Relaxed structures: Cmc21 Si2N2O(110) on P21/c TaON(100)

1 cell of Si2N2O(110) on 1 of TaON(100), with [001] along [010]; the film is strained by +3.8% and −0.8% in the plane and −0.5% along its normal. The learned potential PET-MAD placed the film on the substrate, for up to three pairs of terminations. DFT then relaxed up to 6 Å on each side of the interface, with the rest of the substrate held and the rest of the film rigid, and the same atoms of each slab alone.

The interface (32 N, 24 O, 16 Si and 16 Ta atoms), relaxed in r2SCAN+rVV10:
88
Lattice="5.0313 0 0 0 5.1739 0 0 0 50.4" pbc="T T F"
O 1.169 0.209 6.713
O 1.349 2.797 6.712
Ta 2.158 1.401 7.855
Ta 0.357 3.987 7.858
N 3.767 0.172 8.446
N 3.779 2.757 8.448
N 1.295 0.059 9.2
N 1.22 2.645 9.201
Ta 4.754 1.399 9.815
Ta 2.793 3.986 9.813
O 3.395 2.288 10.941
O 4.152 4.875 10.939
O 0.858 1.373 11.593
O 1.659 3.96 11.592
Ta 2.291 2.242 12.697
Ta 0.225 4.829 12.697
N 3.742 0.995 13.428
N 3.805 3.582 13.428
N 1.29 0.886 13.988
N 1.226 3.473 13.988
Ta 4.807 2.226 14.719
Ta 2.74 4.813 14.719
O 4.168 0.496 15.843
O 3.379 3.083 15.843
O 0.864 2.208 16.461
O 1.652 4.795 16.461
Ta 0.225 0.478 17.585
Ta 2.291 3.065 17.585
N 3.742 1.818 18.316
N 3.805 4.405 18.316
N 1.29 1.709 18.875
N 1.226 4.296 18.875
Ta 2.74 0.463 19.607
Ta 4.807 3.049 19.607
O 4.181 1.305 20.719
O 3.373 3.909 20.723
O 1.66 0.45 21.363
O 0.872 3.028 21.357
Ta 0.223 1.291 22.468
Ta 2.269 3.901 22.48
N 3.732 2.634 23.107
N 3.821 0.034 23.182
N 1.264 2.551 23.827
N 1.194 5.128 23.785
Ta 2.805 1.333 24.388
Ta 4.804 3.835 24.558
O 4.02 2.14 25.547
O 3.127 4.693 25.471
N 0.567 4.08 26.497
Si 2.164 4.587 26.803
O 2.206 0.987 27.218
N 2.994 3.523 27.852
Si 4.725 3.731 27.971
Si 2.149 2.119 28.394
N 0.474 2.401 28.737
O 4.957 4.985 28.981
Si 4.686 1.229 29.705
N 2.971 1.535 29.798
N 0.454 1.224 31.245
Si 2.156 1.611 31.322
O 2.374 3.122 31.869
N 2.966 0.526 32.401
Si 4.67 0.76 32.708
Si 2.157 4.284 32.983
N 0.452 4.52 33.291
O 4.889 1.92 33.821
Si 4.671 3.432 34.37
N 2.966 3.808 34.442
N 0.449 3.547 35.895
Si 2.154 3.923 35.966
O 2.374 0.258 36.515
N 2.966 2.836 37.047
Si 4.67 3.07 37.353
Si 2.157 1.421 37.629
N 0.452 1.656 37.937
O 4.889 4.231 38.467
Si 4.669 0.569 39.013
N 2.969 0.943 39.082
N 0.45 0.689 40.539
Si 2.155 1.096 40.603
O 2.309 2.647 41.057
N 2.973 0.026 41.706
Si 4.682 0.204 41.994
Si 2.19 3.734 42.296
N 0.471 3.965 42.567
O 0.017 1.335 43.143
Si 4.482 2.823 43.246
N 2.973 3.171 43.652

The strained slab of Cmc21 Si2N2O(110) alone (16 N, 8 O and 16 Si atoms), relaxed in r2SCAN+rVV10:
40
Lattice="5.0313 0 0 0 5.1739 0 0 0 30.24" pbc="T T F"
N 0.459 4.207 6.633
Si 1.969 4.553 7.031
O 2.539 0.865 7.139
N 2.987 3.404 7.706
Si 4.709 3.638 7.984
Si 2.167 1.993 8.289
N 0.458 2.167 8.572
O 4.819 4.717 9.23
Si 4.674 1.097 9.679
N 2.967 1.512 9.743
N 0.456 1.25 11.202
Si 2.156 1.628 11.274
O 2.379 3.137 11.822
N 2.971 0.541 12.353
Si 4.676 0.775 12.66
Si 2.162 4.3 12.935
N 0.457 4.535 13.243
O 4.894 1.936 13.774
Si 4.676 3.447 14.322
N 2.971 3.823 14.394
N 0.454 3.562 15.847
Si 2.159 3.938 15.918
O 2.379 0.274 16.468
N 2.971 2.851 16.999
Si 4.676 3.085 17.306
Si 2.162 1.436 17.581
N 0.457 1.672 17.889
O 4.894 4.246 18.42
Si 4.674 0.584 18.965
N 2.974 0.959 19.035
N 0.455 0.704 20.492
Si 2.16 1.111 20.556
O 2.314 2.662 21.009
N 2.978 0.041 21.658
Si 4.687 0.22 21.946
Si 2.195 3.749 22.249
N 0.476 3.981 22.519
O 0.022 1.35 23.096
Si 4.487 2.838 23.198
N 2.978 3.186 23.605
